Relaxed structures: Fm-3m MgSe(100) on Pnma InSbS3(001)

5 cells of MgSe(100) on 2 of InSbS3(001), with [011] along [010]; the film is strained by −0.7% and −3.3% in the plane and +1.4% along its normal. The learned potential PET-MAD placed the film on the substrate, for up to three pairs of terminations. DFT then relaxed up to 6 Å on each side of the interface, with the rest of the substrate held and the rest of the film rigid, and the same atoms of each slab alone.

The interface (12 In, 35 Mg, 36 S, 12 Sb and 35 Se atoms), relaxed in r2SCAN+rVV10:
130
Lattice="3.827 0 0 0 18.6296 0 0 0 51.2" pbc="T T F"
S 2.871 7.647 6.582
S 2.871 16.962 6.582
Sb 0.962 9.114 7.513
Sb 0.962 18.428 7.513
S 0.959 4.524 7.707
S 0.959 13.838 7.707
In 2.874 5.961 8.595
In 2.874 15.276 8.595
S 2.869 1.451 9.149
S 2.869 10.766 9.149
S 0.961 7.773 9.571
S 0.961 17.088 9.571
In 0.961 3.293 9.929
In 0.961 12.608 9.929
S 2.876 4.712 10.867
S 2.876 14.027 10.867
Sb 2.871 0.223 11.335
Sb 2.871 9.538 11.335
S 0.957 1.771 12.073
S 0.957 11.085 12.073
S 0.957 6.428 13.231
S 0.957 15.743 13.231
Sb 2.87 4.899 14.013
Sb 2.87 14.214 14.013
S 2.87 0.031 14.428
S 2.87 9.346 14.428
In 0.957 7.915 15.384
In 0.957 17.23 15.384
S 0.957 3.176 15.762
S 0.957 12.491 15.762
S 2.87 6.138 16.209
S 2.87 15.453 16.209
In 2.87 1.4 16.587
In 2.87 10.715 16.587
S 0.957 9.284 17.543
S 0.957 18.599 17.543
Sb 0.957 4.416 17.957
Sb 0.957 13.73 17.957
S 2.87 2.887 18.739
S 2.87 12.202 18.739
S 2.87 7.544 19.897
S 2.87 16.859 19.897
Sb 0.957 9.098 20.628
Sb 0.957 18.372 20.681
S 0.956 4.612 21.036
S 0.957 13.92 21.156
In 2.87 6.032 21.981
In 2.87 15.319 22.121
S 2.869 1.576 22.458
S 2.87 10.783 22.486
S 0.956 7.828 22.788
S 0.957 17.167 22.908
In 0.956 3.422 23.29
In 0.957 12.543 23.369
S 2.87 4.874 24.205
S 2.87 13.962 24.314
Sb 2.87 9.274 24.512
Sb 2.87 0.34 24.605
S 0.957 1.898 25.381
S 0.956 10.716 25.444
Se 2.871 8.123 27.785
Se 2.871 4.374 27.932
Se 2.871 0.573 28.023
Mg 0.957 10.058 28.047
Se 2.871 15.579 27.95
Mg 0.957 2.503 28.056
Mg 0.958 6.24 28.102
Se 2.871 11.924 28.086
Mg 0.958 13.731 28.205
Mg 0.957 17.372 28.282
Mg 2.871 4.38 30.675
Mg 2.871 8.129 30.718
Mg 2.871 0.666 30.788
Se 0.958 2.52 30.778
Se 0.958 6.267 30.765
Se 0.958 9.96 30.767
Mg 2.871 11.847 30.757
Mg 2.871 15.557 30.758
Se 0.958 13.722 30.858
Se 0.958 17.426 30.874
Se 2.871 0.662 33.555
Mg 0.958 2.525 33.555
Se 2.871 4.388 33.555
Mg 0.958 6.251 33.555
Se 2.871 8.114 33.555
Mg 0.958 9.977 33.555
Se 2.871 11.84 33.555
Mg 0.958 13.703 33.555
Se 2.871 15.566 33.555
Mg 0.958 17.429 33.555
Mg 2.871 0.662 36.318
Se 0.958 2.525 36.318
Mg 2.871 4.388 36.318
Se 0.958 6.251 36.318
Mg 2.871 8.114 36.318
Se 0.958 9.977 36.318
Mg 2.871 11.84 36.318
Se 0.958 13.703 36.318
Mg 2.871 15.566 36.318
Se 0.958 17.429 36.318
Se 2.871 0.662 39.081
Mg 0.958 2.525 39.081
Se 2.871 4.388 39.081
Mg 0.958 6.251 39.081
Se 2.871 8.114 39.081
Mg 0.958 9.977 39.081
Se 2.871 11.84 39.081
Mg 0.958 13.703 39.081
Se 2.871 15.566 39.081
Mg 0.958 17.429 39.081
Se 0.957 2.522 41.8
Se 0.957 6.248 41.8
Se 0.957 9.974 41.8
Se 0.957 13.7 41.8
Se 0.957 17.426 41.8
Mg 2.871 0.662 41.918
Mg 2.871 4.388 41.918
Mg 2.871 8.114 41.918
Mg 2.871 11.839 41.918
Mg 2.871 15.565 41.918
Mg 0.955 2.523 44.451
Mg 0.955 6.249 44.451
Mg 0.955 9.975 44.451
Mg 0.955 13.701 44.451
Mg 0.955 17.427 44.451
Se 2.869 0.659 44.68
Se 2.869 4.385 44.68
Se 2.869 8.11 44.68
Se 2.869 11.836 44.68
Se 2.869 15.562 44.68

The strained slab of Fm-3m MgSe(100) alone (35 Mg and 35 Se atoms), relaxed in r2SCAN+rVV10:
70
Lattice="3.827 0 0 0 18.6296 0 0 0 30.24" pbc="T T F"
Se 2.872 0.659 6.733
Se 2.872 4.385 6.733
Se 2.872 8.111 6.733
Se 2.872 11.837 6.733
Se 2.872 15.563 6.733
Mg 0.958 2.522 6.985
Mg 0.958 6.248 6.985
Mg 0.958 9.974 6.985
Mg 0.958 13.7 6.985
Mg 0.958 17.426 6.985
Mg 2.872 0.66 9.52
Mg 2.872 4.386 9.52
Mg 2.872 8.112 9.52
Mg 2.872 11.838 9.52
Mg 2.872 15.564 9.52
Se 0.958 2.523 9.622
Se 0.958 6.249 9.622
Se 0.958 9.975 9.622
Se 0.958 13.701 9.622
Se 0.958 17.427 9.622
Se 2.873 0.661 12.356
Mg 0.959 2.524 12.356
Se 2.873 4.387 12.356
Mg 0.959 6.25 12.356
Se 2.873 8.113 12.356
Mg 0.959 9.976 12.356
Se 2.873 11.838 12.356
Mg 0.959 13.701 12.356
Se 2.873 15.564 12.356
Mg 0.959 17.427 12.356
Mg 2.873 0.661 15.119
Se 0.959 2.524 15.119
Mg 2.873 4.387 15.119
Se 0.959 6.25 15.119
Mg 2.873 8.113 15.119
Se 0.959 9.976 15.119
Mg 2.873 11.838 15.119
Se 0.959 13.701 15.119
Mg 2.873 15.564 15.119
Se 0.959 17.427 15.119
Se 2.873 0.661 17.882
Mg 0.959 2.524 17.882
Se 2.873 4.387 17.882
Mg 0.959 6.25 17.882
Se 2.873 8.113 17.882
Mg 0.959 9.976 17.882
Se 2.873 11.838 17.882
Mg 0.959 13.701 17.882
Se 2.873 15.564 17.882
Mg 0.959 17.427 17.882
Se 0.959 2.521 20.601
Se 0.959 6.246 20.601
Se 0.959 9.972 20.601
Se 0.959 13.698 20.601
Se 0.959 17.424 20.601
Mg 2.873 0.66 20.719
Mg 2.873 4.386 20.719
Mg 2.873 8.112 20.719
Mg 2.873 11.838 20.719
Mg 2.873 15.564 20.719
Mg 0.956 2.522 23.252
Mg 0.956 6.248 23.252
Mg 0.956 9.974 23.252
Mg 0.956 13.7 23.252
Mg 0.956 17.425 23.252
Se 2.871 0.657 23.482
Se 2.871 4.383 23.482
Se 2.871 8.109 23.482
Se 2.871 11.835 23.482
Se 2.871 15.561 23.482
